Relaxed structures from a DFT study of these cases:
- tricarbonyl(trimethylenemethane)ruthenium adsorbed on a full inhibitor layer of butylphosphonic acid (bound by BuPO3H2 → PC4H10O3* + ½ H2; 5.4 per nm²) on bare W(110)
- the reaction Ru(tmm)(CO)3 → C7H5O3Ru* + H* (by C-H scission; Ru(tmm)(CO)3 = tricarbonyl(trimethylenemethane)ruthenium) at a full inhibitor layer of butylphosphonic acid (bound by BuPO3H2 → PC4H10O3* + ½ H2; 5.4 per nm²) on bare W(110)
- the reaction [C4H11O3P]* + Ru(tmm)(CO)3 → [C4H11O3P]Ru(tmm)(CO)2* + CO (Ru(tmm)(CO)3 = tricarbonyl(trimethylenemethane)ruthenium) at a full inhibitor layer of butylphosphonic acid (bound by BuPO3H2 → PC4H10O3* + ½ H2; 5.4 per nm²) on bare W(110)
- the reaction Ru(tmm)(CO)3 → Ru(tmm)(CO)2* + CO* (Ru(tmm)(CO)3 = tricarbonyl(trimethylenemethane)ruthenium) at a full inhibitor layer of butylphosphonic acid (bound by BuPO3H2 → PC4H10O3* + ½ H2; 5.4 per nm²) on bare W(110)
- tricarbonyl(trimethylenemethane)ruthenium adsorbed on a full inhibitor layer of butylphosphonic acid (bound by BuPO3H2 → PC4H10O3* + ½ H2; 5.4 per nm²), less one molecule per cell, on bare W(110)
- the reaction Ru(tmm)(CO)3 → C7H5O3Ru* + H* (by C-H scission; Ru(tmm)(CO)3 = tricarbonyl(trimethylenemethane)ruthenium) at a full inhibitor layer of butylphosphonic acid (bound by BuPO3H2 → PC4H10O3* + ½ H2; 5.4 per nm²), less one molecule per cell, on bare W(110)
- the reaction [C4H11O3P]* + Ru(tmm)(CO)3 → [C4H11O3P]Ru(tmm)(CO)2* + CO (Ru(tmm)(CO)3 = tricarbonyl(trimethylenemethane)ruthenium) at a full inhibitor layer of butylphosphonic acid (bound by BuPO3H2 → PC4H10O3* + ½ H2; 5.4 per nm²), less one molecule per cell, on bare W(110)

They can include metastable forms and reference structures, such as a clean host or a free molecule. Learned potentials proposed many of the starting structures, and made any amorphous part.

A slab (C28H70O21P7W84), relaxed in r2SCAN+rVV10 with the first 42 atoms held:
210
Lattice="12.9382 0 0 -5.9863 11.47 0 0 0 30" pbc="T T F"
W 3.862 0.273 6
W 11.586 0.819 6
W 6.373 1.365 6
W 1.159 1.912 6
W 8.883 2.458 6
W 3.669 3.004 6
W -1.545 3.55 6
W 6.179 4.096 6
W 0.965 4.643 6
W 8.69 5.189 6
W 3.476 5.735 6
W -1.738 6.281 6
W 5.986 6.827 6
W 0.772 7.374 6
W 8.497 7.92 6
W 3.283 8.466 6
W -1.931 9.012 6
W 5.793 9.558 6
W 0.579 10.104 6
W -4.635 10.651 6
W 3.09 11.197 6
W 0 0 8.235
W 7.724 0.546 8.235
W 2.51 1.092 8.235
W 10.235 1.639 8.235
W 5.021 2.185 8.235
W -0.193 2.731 8.235
W 7.531 3.277 8.235
W 2.317 3.823 8.235
W 10.042 4.37 8.235
W 4.828 4.916 8.235
W -0.386 5.462 8.235
W 7.338 6.008 8.235
W 2.124 6.554 8.235
W -3.09 7.101 8.235
W 4.635 7.647 8.235
W -0.579 8.193 8.235
W 7.145 8.739 8.235
W 1.931 9.285 8.235
W -3.283 9.832 8.235
W 4.441 10.378 8.235
W -0.772 10.924 8.235
W -1.54 3.547 10.437
W 3.862 0.283 10.468
W 11.587 0.826 10.471
W 6.373 1.366 10.476
W 1.154 1.909 10.475
W 8.895 2.462 10.46
W 3.665 3.014 10.483
W 6.183 4.1 10.48
W 0.971 4.64 10.479
W 8.691 5.189 10.475
W 3.481 5.738 10.483
W -1.728 6.283 10.455
W 5.981 6.82 10.484
W 0.786 7.393 10.465
W 8.489 7.907 10.459
W 3.286 8.46 10.476
W -1.936 9.016 10.454
W 5.787 9.553 10.488
W 0.571 10.101 10.459
W -4.647 10.652 10.464
W 3.078 11.184 10.458
W 7.731 0.55 12.623
W 10.238 1.635 12.572
W 10.061 4.368 12.642
W -0.399 5.453 12.555
W -3.053 7.114 12.644
W -3.311 9.811 12.592
W -0.786 10.926 12.641
W 0.006 0.029 12.682
W 2.538 1.062 12.662
W 5.045 2.196 12.682
W -0.214 2.73 12.702
W 7.566 3.268 12.655
W 2.331 3.83 12.653
W 4.843 4.916 12.734
W 7.376 5.999 12.691
W 2.064 6.567 12.678
W 4.607 7.619 12.691
W -0.586 8.187 12.673
W 7.126 8.725 12.681
W 1.936 9.325 12.676
W 4.443 10.377 12.657
O 5.19 2.23 14.81
O 4.98 5.041 14.84
O 7.621 5.997 14.837
O -3.002 7.101 14.834
O -0.477 8.173 14.804
O 7.028 8.845 14.829
O 1.846 9.291 14.779
O -0.967 10.933 14.835
O 6.887 11.416 14.805
O 2.764 0.841 14.895
O -0.173 2.697 14.851
O 7.591 3.178 14.885
O 1.629 6.773 14.939
O 4.522 7.526 14.889
O -3.251 9.824 14.92
O 9.754 4.564 14.951
O 4.752 10.096 14.995
H 2.746 2.597 15.064
O 2.291 3.482 15.052
H 9.052 3.853 15.054
H -2.897 8.916 15.101
H 4.406 9.164 15.108
H 6.537 0.06 15.228
O 7.247 0.752 15.296
P 9.047 5.983 15.336
P 0.967 8.159 15.296
P 6.347 10.107 15.321
P -2.389 11.12 15.339
P 6.57 2.199 15.434
H 0.873 5.636 15.472
P 0.824 3.41 15.701
P 4.69 6.243 15.717
O 0.454 4.875 16.03
H 2.615 6.26 15.982
O 3.387 6.012 16.575
H 6.595 7.218 16.681
H -1.82 5.056 16.988
H 6.491 5.522 17.049
C 5.91 6.443 17.031
H 1.207 1.54 17.064
C 9.138 5.922 17.129
C 0.963 8.333 17.098
H 2.323 9.992 17.064
C 6.431 10.16 17.111
C -2.316 11.109 17.145
H 11.73 0.733 17.168
C 6.273 2.515 17.177
H 5.93 3.556 17.206
C 1.012 2.596 17.279
H 0.066 8.907 17.347
H 7.492 10.303 17.344
H 5.393 1.92 17.439
H 8.509 5.08 17.44
H 3.087 8.454 17.396
H -1.929 8.997 17.42
H -1.307 11.442 17.41
H 2.977 0.399 17.517
H 8.682 6.824 17.547
H 0.846 7.341 17.548
H 6.143 9.186 17.515
H -1.838 6.675 17.628
C 2.205 9.06 17.622
H -3.608 9.434 17.606
H 3.065 3.141 17.68
C -2.376 5.721 17.652
H 4.537 11.034 17.652
C 5.601 11.277 17.737
H 0.03 2.641 17.762
C -2.589 9.77 17.828
H 8.28 2.839 17.936
H 7.67 1.217 18.19
C 7.378 2.274 18.199
C 2.083 3.241 18.158
H 1.901 4.32 18.212
C 5.356 6.752 18.42
H 4.711 7.636 18.387
H 4.709 5.932 18.751
H 10.111 4.139 19.016
H -0.308 4.495 18.968
C -2.372 5.136 19.06
H 7.075 7.832 19.132
C 2.156 9.358 19.119
C 11.959 0.026 19.198
H 0.088 0.274 19.265
H 11.272 2.077 19.339
C -2.4 9.884 19.336
H 1.358 10.086 19.317
H 3.093 9.853 19.401
H 2.458 1.622 19.533
H 7.125 6.118 19.48
C 6.455 6.985 19.451
H -1.386 10.247 19.541
C 2.129 2.668 19.569
C 6.886 2.675 19.588
H 6.62 3.74 19.57
C -0.972 5.035 19.646
H 9.925 5.731 19.719
H 2.665 7.341 19.742
H -1.918 7.815 19.73
H 5.845 10.555 19.748
H -3.081 10.652 19.721
H 10.064 0.877 19.776
C 11.126 1.118 19.845
H 5.952 2.139 19.79
H -0.535 6.025 19.794
H 0.946 7.711 19.856
H -3.635 8.187 19.879
H 1.117 2.656 19.99
C 1.946 8.127 19.993
H 4.058 3.531 20.053
C -2.629 8.571 20.067
C 3.051 3.475 20.473
H 8.815 2.93 20.557
H -0.968 4.522 20.61
H 2.683 4.499 20.578
C 7.868 2.409 20.718
H 8.087 1.343 20.803
C 5.894 7.254 20.84
H 5.231 8.124 20.831
H 11.37 1.257 20.9
H 2.06 8.364 21.053
H -2.511 8.683 21.146
H 5.308 6.402 21.195
H 3.127 3.04 21.471
H 6.685 7.443 21.568
H 7.463 2.742 21.675

A slab (C35H76O24P7RuW84), relaxed in r2SCAN+rVV10 with the first 42 atoms held:
227
Lattice="12.9382 0 0 -5.9863 11.47 0 0 0 32.5" pbc="T T F"
W 3.862 0.273 6
W 11.586 0.819 6
W 6.373 1.365 6
W 1.159 1.912 6
W 8.883 2.458 6
W 3.669 3.004 6
W -1.545 3.55 6
W 6.179 4.096 6
W 0.965 4.643 6
W 8.69 5.189 6
W 3.476 5.735 6
W -1.738 6.281 6
W 5.986 6.827 6
W 0.772 7.374 6
W 8.497 7.92 6
W 3.283 8.466 6
W -1.931 9.012 6
W 5.793 9.558 6
W 0.579 10.104 6
W -4.635 10.651 6
W 3.09 11.197 6
W 0 0 8.235
W 7.724 0.546 8.235
W 2.51 1.092 8.235
W 10.235 1.639 8.235
W 5.021 2.185 8.235
W -0.193 2.731 8.235
W 7.531 3.277 8.235
W 2.317 3.823 8.235
W 10.042 4.37 8.235
W 4.828 4.916 8.235
W -0.386 5.462 8.235
W 7.338 6.008 8.235
W 2.124 6.554 8.235
W -3.09 7.101 8.235
W 4.635 7.647 8.235
W -0.579 8.193 8.235
W 7.145 8.739 8.235
W 1.931 9.285 8.235
W -3.283 9.832 8.235
W 4.441 10.378 8.235
W -0.772 10.924 8.235
W -1.726 6.273 10.448
W -1.929 9.017 10.44
W 0.574 10.095 10.45
W 3.861 0.278 10.462
W 11.596 0.833 10.48
W 6.38 1.367 10.474
W 1.142 1.905 10.484
W 8.889 2.472 10.473
W 3.669 3.008 10.465
W -1.56 3.515 10.48
W 6.189 4.106 10.477
W 0.962 4.637 10.466
W 8.69 5.177 10.485
W 3.484 5.746 10.461
W 5.984 6.83 10.473
W 0.789 7.396 10.457
W 8.488 7.91 10.45
W 3.281 8.465 10.465
W 5.784 9.564 10.483
W -4.644 10.651 10.467
W 3.093 11.205 10.484
W -0.387 5.44 12.546
W 7.71 0.536 12.591
W 4.993 2.197 12.647
W 2.347 3.837 12.605
W 2.081 6.579 12.64
W -3.044 7.126 12.611
W -0.573 8.189 12.65
W -3.289 9.807 12.576
W 4.428 10.38 12.618
W 2.533 1.041 12.671
W 7.496 3.305 12.732
W 10.057 4.385 12.677
W 4.849 4.955 12.678
W 7.388 6 12.687
W 4.612 7.658 12.698
W 7.129 8.719 12.686
W 1.937 9.331 12.707
W -0.766 10.934 12.654
W -5.967 11.448 12.708
W 10.24 1.639 12.842
W -0.169 2.704 12.753
H 8.511 1.881 13.645
O -0.471 8.097 14.732
O 2.733 0.775 14.8
O 4.83 2.368 14.775
O 0.238 2.589 14.849
O 2.522 3.712 14.846
O 4.954 5.077 14.756
O 7.683 6.02 14.793
O 1.655 6.706 14.805
O -3.009 7.233 14.763
O 7.173 8.739 14.773
O 1.826 9.226 14.822
O -0.969 10.937 14.806
C 10.528 1.539 14.912
O 7.175 3.387 14.893
O 9.954 4.767 14.92
O 4.546 7.549 14.86
O -3.212 9.779 14.889
O -5.853 11.274 14.857
H 11.353 0.837 14.971
H 3.355 3.169 15.012
H -2.902 8.842 15.072
P 9.1 6.085 15.316
P 0.963 8.055 15.27
P -2.404 11.097 15.312
H 0.913 5.576 15.404
H 4.742 9.037 15.442
H 6.184 0.358 15.47
H 9.829 3.969 15.507
P 6.683 9.976 15.525
P 6.139 2.519 15.57
O 5.104 9.95 15.631
P 1.17 3.42 15.665
P 4.698 6.257 15.674
O 6.767 1.094 15.803
H 2.626 6.219 15.898
O 0.558 4.81 15.981
C 10.425 2.088 16.223
H 8.454 3.028 16.442
O 3.389 6.005 16.51
H 6.578 7.195 16.666
H 12.279 1.183 16.833
C 9.411 2.867 16.909
H 6.529 5.481 16.866
H 2.707 2.313 17.019
H 4.927 3.938 17.045
C 5.926 6.378 16.968
H -4.583 9.373 17.049
C 9.121 6.173 17.096
C 0.848 7.927 17.053
C -2.367 11.269 17.089
H 4.303 0.64 17.239
C 11.502 1.853 17.173
C 1.708 2.709 17.211
C 5.57 3.07 17.2
C 7.336 9.738 17.205
H 2.628 0.169 17.339
H 0.771 6.863 17.302
H -0.116 8.364 17.312
H 1.068 1.853 17.412
H -1.832 5.328 17.384
H 8.593 7.094 17.357
H 4.887 2.262 17.479
H 8.504 5.355 17.472
H -1.905 7.066 17.537
H 6.755 8.873 17.54
H 2.048 9.639 17.47
H 9.761 3.661 17.559
H 2.916 8.135 17.604
H -1.076 2.721 17.727
C -2.449 6.146 17.772
C 1.962 8.614 17.828
H -2.583 9.278 17.941
H -0.926 9.892 17.899
Ru 9.707 1.003 18.037
C -1.964 10.175 18.07
H 1.147 0.026 18.232
H 2.49 4.435 18.25
C 7.903 0.432 18.303
H 7.332 2.543 18.331
H 7.022 4.238 18.289
C 7.307 10.755 18.349
H 6.382 11.324 18.349
C 6.528 3.27 18.367
C 1.736 3.658 18.409
C 5.384 6.551 18.384
H 4.764 7.446 18.43
H 0.776 4.176 18.492
C 4.261 10.715 18.475
O 6.838 0.103 18.614
H 4.719 5.717 18.627
O 4.54 9.664 18.869
H 7.159 7.469 19.185
C -2.632 6.002 19.28
C 1.695 8.573 19.332
H 1.54 6.404 19.423
C 6.476 6.657 19.444
H 9.757 5.074 19.485
H 7.088 5.753 19.451
H 0.643 8.824 19.498
C -2.114 10.72 19.492
H 4.58 0.074 19.615
H 2.931 2.294 19.561
H -3.276 6.815 19.638
H -3.11 11.157 19.589
C 10.09 1.837 19.674
H 5.279 2.21 19.744
C 2.015 2.883 19.689
C 5.828 3.159 19.717
H -0.703 5.149 19.744
H -4.557 9.483 19.73
C 7.455 10.069 19.704
H 1.205 2.161 19.838
H 5.075 3.949 19.818
H -0.751 6.91 19.846
H 2.269 9.353 19.836
H 6.64 9.355 19.81
H 3.093 7.043 19.945
C -1.32 5.999 20.042
C 2.017 7.225 19.96
H -2.517 8.81 20.449
C -1.901 9.7 20.598
O 10.38 2.312 20.687
H -0.861 9.377 20.653
H 12.479 0.165 20.848
H 7.485 2.346 20.844
H 2.942 4.504 20.793
C 5.908 6.891 20.836
H 1.301 0.248 20.892
C 6.803 3.198 20.885
C 2.142 3.771 20.917
H 7.414 4.105 20.871
H 5.308 7.803 20.869
C -5.535 11.032 20.882
H 1.685 7.172 21
H 1.218 4.324 21.1
H -1.48 5.927 21.12
H 5.264 6.061 21.14
H 6.703 6.981 21.58
H -2.164 10.124 21.57
H 2.361 3.182 21.81
H 6.28 3.166 21.842
H 7.409 10.489 21.829

A slab (C35H76O24P7RuW84), relaxed in r2SCAN+rVV10 with the first 42 atoms held:
227
Lattice="12.9382 0 0 -5.9863 11.47 0 0 0 32.5" pbc="T T F"
W 3.862 0.273 6
W 11.586 0.819 6
W 6.373 1.365 6
W 1.159 1.912 6
W 8.883 2.458 6
W 3.669 3.004 6
W -1.545 3.55 6
W 6.179 4.096 6
W 0.965 4.643 6
W 8.69 5.189 6
W 3.476 5.735 6
W -1.738 6.281 6
W 5.986 6.827 6
W 0.772 7.374 6
W 8.497 7.92 6
W 3.283 8.466 6
W -1.931 9.012 6
W 5.793 9.558 6
W 0.579 10.104 6
W -4.635 10.651 6
W 3.09 11.197 6
W 0 0 8.235
W 7.724 0.546 8.235
W 2.51 1.092 8.235
W 10.235 1.639 8.235
W 5.021 2.185 8.235
W -0.193 2.731 8.235
W 7.531 3.277 8.235
W 2.317 3.823 8.235
W 10.042 4.37 8.235
W 4.828 4.916 8.235
W -0.386 5.462 8.235
W 7.338 6.008 8.235
W 2.124 6.554 8.235
W -3.09 7.101 8.235
W 4.635 7.647 8.235
W -0.579 8.193 8.235
W 7.145 8.739 8.235
W 1.931 9.285 8.235
W -3.283 9.832 8.235
W 4.441 10.378 8.235
W -0.772 10.924 8.235
W 8.495 7.906 10.444
W -1.927 9.016 10.441
W 3.858 0.278 10.459
W 11.592 0.827 10.486
W 6.379 1.366 10.47
W 1.142 1.908 10.482
W 8.889 2.471 10.471
W 3.663 3.01 10.46
W -1.559 3.517 10.48
W 6.188 4.105 10.472
W 0.96 4.64 10.469
W 8.691 5.177 10.485
W 3.478 5.748 10.462
W -1.724 6.274 10.452
W 5.984 6.826 10.466
W 0.79 7.397 10.462
W 3.286 8.472 10.475
W 5.782 9.564 10.483
W 0.575 10.095 10.451
W -4.642 10.651 10.459
W 3.091 11.207 10.489
W 7.703 0.54 12.596
W 4.982 2.196 12.632
W 2.341 3.846 12.609
W -0.387 5.448 12.555
W -3.039 7.126 12.621
W 7.136 8.71 12.645
W -3.298 9.808 12.575
W -0.779 10.937 12.648
W 2.523 1.045 12.672
W 7.492 3.307 12.721
W 10.059 4.386 12.676
W 4.849 4.949 12.672
W 7.393 5.997 12.687
W 2.078 6.586 12.656
W 4.614 7.631 12.684
W -0.571 8.195 12.661
W 1.949 9.339 12.705
W 4.457 10.366 12.684
W -5.952 11.46 12.684
W 10.24 1.637 12.829
W -0.171 2.711 12.754
H 8.518 1.893 13.633
O 4.807 2.353 14.737
O 4.986 5.054 14.74
O -0.455 8.173 14.735
O 7.102 8.727 14.718
O 2.702 0.785 14.833
O 7.691 6.022 14.805
O -2.998 7.22 14.793
O 1.862 9.277 14.829
O -1.014 10.938 14.786
O -5.885 11.275 14.841
C 10.538 1.559 14.889
O 0.224 2.6 14.862
O 7.143 3.387 14.872
O 2.5 3.727 14.856
O 9.947 4.746 14.928
O 1.646 6.77 14.88
O 4.548 7.521 14.862
O -3.258 9.783 14.887
H 11.417 0.931 14.961
H 3.315 3.163 15.022
H -2.947 8.85 15.084
O 4.924 10.027 15.133
H 4.541 9.108 15.22
P 9.106 6.069 15.335
P 0.971 8.138 15.3
P -2.442 11.096 15.321
H 6.163 0.324 15.401
H 0.899 5.645 15.418
P 6.522 9.971 15.381
P 6.122 2.48 15.519
H 9.79 3.937 15.489
O 6.784 1.059 15.668
P 1.136 3.461 15.67
P 4.705 6.224 15.664
O 0.507 4.851 15.939
H 2.626 6.235 15.884
C 10.369 2.087 16.204
H 8.343 2.893 16.361
O 3.392 5.938 16.468
H 6.601 7.114 16.696
H -0.679 1.301 16.845
C 9.283 2.777 16.864
H 6.469 5.401 16.925
H 4.888 3.825 17.03
C 5.905 6.33 16.985
H 2.629 2.34 17.074
C 9.107 6.094 17.126
C 0.71 8.141 17.072
H 7.681 8.94 17.071
C 6.854 9.654 17.133
C -2.283 11.13 17.111
C 11.433 1.912 17.179
C 5.517 2.939 17.161
H -0.014 7.333 17.232
H 0.175 9.08 17.235
H 4.702 0.066 17.298
C 1.655 2.8 17.252
H 4.815 2.119 17.351
H -1.91 5.092 17.352
H 8.38 5.339 17.429
H 8.677 7.054 17.425
H -1.747 9.056 17.434
H 2.983 0.378 17.504
H 0.974 1.991 17.511
H 9.551 3.57 17.546
H 5.994 9.082 17.492
H -1.216 2.788 17.76
H -3.422 9.418 17.776
H -4.849 11.279 17.826
C -2.513 5.847 17.865
H -1.915 6.762 17.865
H 2.54 8.863 17.942
C -2.407 9.809 17.871
C 7.919 0.158 18.006
Ru 9.663 0.921 17.97
H 2.399 7.118 17.956
C 1.839 8.041 18.09
H 2.603 4.472 18.24
C 7.203 10.73 18.155
O 0.892 11.156 18.199
H 6.4 11.457 18.228
H 6.979 4.004 18.347
H 7.164 2.282 18.394
C 6.414 3.069 18.383
C 1.741 3.818 18.395
H 0.862 4.468 18.384
C 5.346 6.551 18.39
H 4.741 7.461 18.422
H 4.661 5.736 18.647
C 4.239 10.71 18.598
H 7.134 7.451 19.175
O 4.444 9.719 19.167
H 9.443 4.561 19.287
C -2.8 5.408 19.303
C -2.061 10.033 19.342
H 7.051 5.724 19.414
C 6.45 6.638 19.438
H -1.048 10.438 19.399
C 1.258 8.055 19.501
H -4.621 9.493 19.529
C 7.433 10.133 19.54
H -1.067 4.15 19.615
H 0.519 7.248 19.554
C 9.798 1.729 19.661
H 5.039 2.067 19.681
H 2.647 2.378 19.713
C 5.606 3.006 19.674
C 1.834 3.114 19.742
H 4.862 3.811 19.685
H 0.708 8.986 19.664
H -2.72 10.811 19.741
H 9.61 6.212 19.824
H -1.521 7.991 19.812
H 6.594 9.483 19.786
H 0.913 2.544 19.903
C -1.558 5.008 20.08
H -0.834 5.824 20.122
H -3.178 8.397 20.248
C -2.158 8.784 20.203
H 1.451 0.392 20.438
H 2.899 6.977 20.414
C 2.28 7.856 20.61
C -5.374 11.19 20.626
H 12.645 0.33 20.681
O 9.89 2.121 20.744
H 2.945 8.713 20.7
H 2.999 4.616 20.785
C 5.915 6.854 20.845
C 6.478 3.076 20.919
H 7.092 3.981 20.926
C 2.055 4.077 20.897
H 1.257 4.821 20.945
H 5.334 7.776 20.908
H 7.157 2.223 20.967
H -1.806 4.723 21.103
H 5.261 6.031 21.146
H -1.838 8.987 21.227
H 6.727 6.913 21.574
H 1.788 7.706 21.573
H -5.22 10.732 21.606
H 5.874 3.079 21.829
H 2.082 3.552 21.854

A slab (C28H70O21P7W84), relaxed in r2SCAN+rVV10 with the first 42 atoms held:
210
Lattice="12.9382 0 0 -5.9863 11.47 0 0 0 30" pbc="T T F"
W 3.862 0.273 6
W 11.586 0.819 6
W 6.373 1.365 6
W 1.159 1.912 6
W 8.883 2.458 6
W 3.669 3.004 6
W -1.545 3.55 6
W 6.179 4.096 6
W 0.965 4.643 6
W 8.69 5.189 6
W 3.476 5.735 6
W -1.738 6.281 6
W 5.986 6.827 6
W 0.772 7.374 6
W 8.497 7.92 6
W 3.283 8.466 6
W -1.931 9.012 6
W 5.793 9.558 6
W 0.579 10.104 6
W -4.635 10.651 6
W 3.09 11.197 6
W 0 0 8.235
W 7.724 0.546 8.235
W 2.51 1.092 8.235
W 10.235 1.639 8.235
W 5.021 2.185 8.235
W -0.193 2.731 8.235
W 7.531 3.277 8.235
W 2.317 3.823 8.235
W 10.042 4.37 8.235
W 4.828 4.916 8.235
W -0.386 5.462 8.235
W 7.338 6.008 8.235
W 2.124 6.554 8.235
W -3.09 7.101 8.235
W 4.635 7.647 8.235
W -0.579 8.193 8.235
W 7.145 8.739 8.235
W 1.931 9.285 8.235
W -3.283 9.832 8.235
W 4.441 10.378 8.235
W -0.772 10.924 8.235
W -1.54 3.548 10.437
W 3.863 0.283 10.468
W 11.586 0.825 10.471
W 6.374 1.365 10.477
W 1.154 1.909 10.474
W 8.895 2.461 10.462
W 3.667 3.013 10.481
W 6.184 4.099 10.48
W 0.971 4.64 10.477
W 8.692 5.189 10.474
W 3.483 5.737 10.48
W -1.728 6.284 10.454
W 5.981 6.821 10.484
W 0.787 7.394 10.463
W 8.488 7.908 10.458
W 3.285 8.461 10.479
W -1.936 9.017 10.452
W 5.786 9.553 10.489
W 0.573 10.101 10.463
W -4.647 10.652 10.463
W 3.078 11.183 10.461
W 7.73 0.548 12.632
W 10.239 1.638 12.572
W 2.334 3.828 12.649
W 10.062 4.371 12.644
W -0.4 5.451 12.552
W -3.055 7.117 12.641
W -3.311 9.812 12.59
W -0.787 10.923 12.646
W 0.004 0.028 12.681
W 2.54 1.061 12.66
W 5.048 2.193 12.68
W -0.212 2.73 12.701
W 7.568 3.271 12.654
W 4.844 4.914 12.732
W 7.374 6 12.69
W 2.066 6.565 12.672
W 4.607 7.619 12.693
W -0.585 8.187 12.67
W 7.123 8.726 12.682
W 1.936 9.326 12.69
W 4.44 10.378 12.66
O 5.198 2.223 14.815
O 4.977 5.039 14.838
O 7.614 6.005 14.84
O -3.013 7.118 14.824
O -0.475 8.141 14.792
O 7.023 8.846 14.835
O 1.842 9.269 14.821
O -0.973 10.927 14.849
O 6.889 11.417 14.803
O 2.762 0.846 14.881
O -0.157 2.682 14.852
O 7.597 3.18 14.88
O 1.64 6.741 14.889
O 4.531 7.526 14.888
O -3.26 9.828 14.916
H 2.773 2.606 15.048
O 2.308 3.484 15.031
O 9.75 4.581 14.961
O 4.752 10.105 15.001
H 9.048 3.87 15.06
H -2.914 8.916 15.099
H 4.4 9.176 15.113
H 6.574 0.045 15.22
O 7.272 0.748 15.258
P 9.041 6 15.336
P 0.968 8.114 15.289
P 6.346 10.111 15.326
P -2.399 11.123 15.338
P 6.584 2.19 15.423
H 0.888 5.614 15.442
P 0.846 3.4 15.691
P 4.692 6.243 15.715
O 0.471 4.865 16.017
H 2.619 6.241 15.953
O 3.383 6.018 16.565
H 6.566 7.24 16.722
H -1.746 5.255 16.913
H 6.516 5.528 17.019
C 5.905 6.43 17.037
H 11.791 0.776 17.101
H 1.205 1.534 17.058
C 9.159 5.971 17.129
C 0.927 8.134 17.096
C 6.436 10.182 17.117
C -2.375 11.135 17.143
C 6.311 2.494 17.173
H 5.918 3.517 17.199
C 1.052 2.597 17.27
H 7.503 10.279 17.348
H 4.589 0.057 17.438
H 0.959 7.098 17.449
H -0.05 8.529 17.383
H 3.005 8.67 17.354
H 2.865 0.389 17.48
H 5.469 1.858 17.463
H 8.587 5.101 17.47
H 8.663 6.854 17.541
H -1.863 9.067 17.491
H 6.103 9.23 17.539
H 1.898 10.016 17.483
H 3.136 3.04 17.643
C -2.327 5.868 17.604
H -1.866 6.86 17.576
H -3.577 9.383 17.564
H 4.59 11.139 17.699
C 5.664 11.354 17.722
H 0.085 2.681 17.776
C 2.028 8.961 17.753
C -2.601 9.795 17.84
H 8.319 2.926 17.871
C 2.164 3.212 18.12
H 2.043 4.299 18.139
H 7.792 1.285 18.179
C 7.451 2.326 18.17
C 5.338 6.661 18.436
H 4.647 7.511 18.436
H 4.732 5.799 18.734
H -0.131 4.753 18.805
H 10.327 4.243 18.963
C -2.222 5.268 19.001
H 0.234 0.411 19.144
C 12.102 0.168 19.15
H 11.436 2.23 19.235
H 6.969 7.823 19.232
C 2.021 8.794 19.268
H 7.173 6.094 19.416
C -2.516 9.953 19.354
C 2.18 2.683 19.55
H 6.627 3.782 19.512
C -0.79 5.25 19.519
C 6.43 6.898 19.475
H 2.266 7.753 19.511
H 2.468 1.625 19.552
C 6.976 2.742 19.561
H 1.006 8.964 19.649
H 4.008 9.595 19.59
H -1.55 10.406 19.608
H -2.87 5.811 19.699
H -0.405 6.265 19.654
H -3.281 10.67 19.675
H 10.253 1.065 19.808
C 11.318 1.298 19.794
H 6.092 2.144 19.816
H -1.893 7.94 19.836
H 6.018 10.725 19.752
H 2.717 10.777 19.776
H -3.64 8.174 19.87
H 1.165 2.725 19.961
H 4.141 3.47 20.036
C 2.99 9.735 19.964
C -2.682 8.644 20.106
H 8.915 3.176 20.438
C 3.125 3.482 20.438
H 2.807 4.527 20.494
H -0.71 4.732 20.478
C 8.013 2.603 20.664
H 11.635 1.486 20.823
H 8.309 1.561 20.798
C 5.874 6.977 20.89
H 5.125 7.768 20.972
H 3.005 9.584 21.046
H 5.39 6.037 21.167
H -2.642 8.792 21.187
H 3.161 3.084 21.454
H 7.622 2.959 21.618
H 6.657 7.18 21.622
